Relaxed crystal structures

LaBi3 (Pm-3m), relaxed in r2SCAN+rVV10:
{"group": "Pm-3m", "cell": {"a": 4.976}, "sites": [["La", "1a", 0, 0, 0], ["Bi", "3c", 0, 0.5, 0.5]]}

YbBi2 (I4/mmm), relaxed in r2SCAN+rVV10:
{"group": "I4/mmm", "cell": {"a": 4.639, "c": 9.325}, "sites": [["Yb", "2a", 0, 0, 0], ["Bi", "4d", 0, 0.5, 0.25]]}

Li3SnBi2 (P4/mmm), relaxed in r2SCAN+rVV10:
{"group": "P4/mmm", "cell": {"a": 3.257, "c": 12.77}, "sites": [["Sn", "1a", 0, 0, 0], ["Bi", "2g", 0, 0, 0.3305], ["Li", "2h", 0.5, 0.5, 0.1601], ["Li", "1d", 0.5, 0.5, 0.5]]}

Li3HgBi2 (P4/mmm), relaxed in r2SCAN+rVV10:
{"group": "P4/mmm", "cell": {"a": 3.38, "c": 11.228}, "sites": [["Hg", "1a", 0, 0, 0], ["Bi", "2g", 0, 0, 0.317], ["Li", "2h", 0.5, 0.5, 0.1436], ["Li", "1d", 0.5, 0.5, 0.5]]}
